Relaxed point defects in Nb3Si (P42/n)

Each is one defect in a periodic cell, named by the atoms that it adds and removes. Nearby atoms may have rearranged, and its site needn't be the most stable one. Unless it was free, the lattice is the bulk crystal's, which may come from another functional.

Cu in place of one Nb atom (CuNb47Si16), relaxed in r2SCAN:
64
Lattice="0 0 10.4122 0 -10.2266 -5.2061 10.2266 0 5.2061" pbc="T T T"
Nb 2.734 -9.161 -2.734
Si 0.455 -7.975 -2.447
Nb 5.479 -9.611 -1.234
Si 2.85 -9.776 -0.17
Si 2.268 -5.573 -0.129
Nb 1.063 -7.841 0.13
Nb 4.04 -7.503 0.116
Nb 3.411 -3.549 1.142
Nb 1.683 -1.544 1.127
Nb 0.361 -4.518 1.245
Nb 9.577 -9.862 1.388
Nb 5.718 -5.485 1.377
Nb 6.672 -8.527 1.462
Nb 8.737 -6.759 1.464
Nb 2.726 -9.161 2.468
Nb 2.373 -6.176 2.527
Si 5.567 -2.863 2.45
Nb 7.849 -4.059 2.677
Si 0.441 -7.948 2.761
Si 4.654 -7.38 2.759
Nb 3.532 -1.702 3.721
Nb 4.457 -4.744 3.838
Nb 1.502 -3.43 3.782
Nb 0.599 -0.368 3.835
Nb 9.91 -5.681 3.924
Nb 5.495 -9.601 3.977
Nb 8.532 -8.652 4.08
Nb 6.812 -6.664 4.058
Si 2.886 -9.789 5.032
Si 2.154 -5.566 5.12
Nb 6.179 -2.746 5.072
Nb 9.171 -2.384 5.056
Nb 1.084 -7.944 5.313
Nb 4.029 -7.47 5.319
Si 7.992 -4.663 5.337
Si 7.365 -0.462 5.363
Nb 3.426 -3.574 6.337
Nb 1.712 -1.555 6.321
Nb 4.736 -0.636 6.421
Cu 0.508 -4.286 6.479
Nb 9.606 -9.854 6.586
Nb 5.75 -5.482 6.579
Nb 6.671 -8.534 6.677
Nb 8.66 -6.811 6.663
Si 5.576 -2.867 7.648
Si 9.768 -2.262 7.645
Nb 2.342 -6.174 7.705
Nb 7.863 -4.062 7.929
Nb 7.494 -1.068 7.931
Si 4.644 -7.366 7.955
Nb 3.554 -1.715 8.938
Nb 4.494 -4.757 9.038
Nb 1.584 -3.434 8.959
Nb 0.626 -0.375 9.019
Nb 8.532 -8.67 9.284
Nb 6.794 -6.698 9.283
Nb 9.864 -5.74 9.266
Nb 6.163 -2.716 10.292
Nb 9.156 -2.373 10.301
Si 7.916 -4.655 10.539
Si 7.384 -0.455 10.569
Nb 4.753 -0.626 11.639
Si 9.8 -2.297 12.843
Nb 7.519 -1.07 13.142

Cu in place of one Si atom (CuNb48Si15), relaxed in r2SCAN:
64
Lattice="0 0 10.4122 0 -10.2266 -5.2061 10.2266 0 5.2061" pbc="T T T"
Nb 2.762 -9.148 -2.739
Cu 0.49 -7.966 -2.44
Nb 5.487 -9.599 -1.217
Si 2.849 -9.765 -0.169
Si 2.254 -5.575 -0.168
Nb 1.054 -7.846 0.129
Nb 4.048 -7.492 0.131
Nb 3.424 -3.552 1.119
Nb 1.686 -1.543 1.139
Nb 0.367 -4.498 1.219
Nb 9.587 -9.851 1.398
Nb 5.737 -5.483 1.384
Nb 6.679 -8.534 1.484
Nb 8.684 -6.802 1.505
Si 5.57 -2.855 2.443
Nb 2.731 -9.159 2.478
Nb 2.389 -6.178 2.484
Nb 7.844 -4.044 2.735
Si 0.456 -7.959 2.764
Si 4.667 -7.375 2.77
Nb 1.57 -3.429 3.719
Nb 3.563 -1.687 3.72
Nb 4.502 -4.744 3.83
Nb 0.631 -0.393 3.823
Nb 5.482 -9.613 3.985
Nb 9.859 -5.727 3.979
Nb 8.549 -8.649 4.076
Nb 6.82 -6.688 4.087
Si 2.855 -9.779 5.041
Si 2.257 -5.569 5.047
Nb 6.182 -2.718 5.081
Nb 9.162 -2.375 5.086
Nb 1.075 -7.863 5.325
Nb 4.043 -7.501 5.338
Si 7.967 -4.655 5.364
Si 7.377 -0.445 5.363
Nb 3.422 -3.545 6.326
Nb 1.689 -1.557 6.319
Nb 0.373 -4.49 6.438
Nb 4.74 -0.616 6.426
Nb 9.614 -9.851 6.584
Nb 5.738 -5.478 6.584
Nb 6.674 -8.534 6.695
Nb 8.669 -6.799 6.684
Si 5.567 -2.847 7.649
Nb 2.397 -6.173 7.673
Si 9.77 -2.271 7.653
Nb 7.839 -4.047 7.938
Nb 7.501 -1.063 7.932
Si 4.673 -7.359 7.981
Nb 1.569 -3.42 8.931
Nb 3.552 -1.691 8.927
Nb 4.49 -4.737 9.033
Nb 0.616 -0.366 9.033
Nb 9.869 -5.729 9.199
Nb 8.551 -8.659 9.304
Nb 6.812 -6.661 9.301
Nb 6.186 -2.73 10.288
Nb 9.16 -2.381 10.286
Si 7.977 -4.659 10.584
Si 7.384 -0.443 10.567
Nb 4.742 -0.622 11.636
Si 9.774 -2.259 12.859
Nb 7.496 -1.064 13.135
